Relaxed crystal structures

LiSb2 (P4/mmm), relaxed in r2SCAN:
{"group": "P4/mmm", "cell": {"a": 3.265, "c": 6.799}, "sites": [["Li", "1a", 0, 0, 0], ["Sb", "2h", 0.5, 0.5, 0.281]]}

LiSb2 (P4/mbm), relaxed in r2SCAN:
{"group": "P4/mbm", "cell": {"a": 6.78, "c": 3.134}, "sites": [["Li", "2a", 0, 0, 0], ["Sb", "4h", 0.1519, 0.6519, 0.5]]}

SnSb2 (P-3m1), relaxed in r2SCAN:
{"group": "P-3m1", "cell": {"a": 4.34, "c": 5.337}, "sites": [["Sn", "1a", 0, 0, 0], ["Sb", "2d", "1/3", "2/3", 0.3284]]}

SnSb2 (P-3m1), relaxed in PBEsol:
{"group": "P-3m1", "cell": {"a": 4.298, "c": 5.312}, "sites": [["Sn", "1a", 0, 0, 0], ["Sb", "2d", "1/3", "2/3", 0.3297]]}

MgSb2 (P-3m1), relaxed in r2SCAN:
{"group": "P-3m1", "cell": {"a": 4.113, "c": 5.627}, "sites": [["Mg", "1a", 0, 0, 0], ["Sb", "2d", "1/3", "2/3", 0.3356]]}

LiSb2 (Fm-3m), relaxed in r2SCAN:
{"group": "Fm-3m", "cell": {"a": 6.624}, "sites": [["Li", "4a", 0, 0, 0], ["Sb", "8c", 0.25, 0.25, 0.25]]}
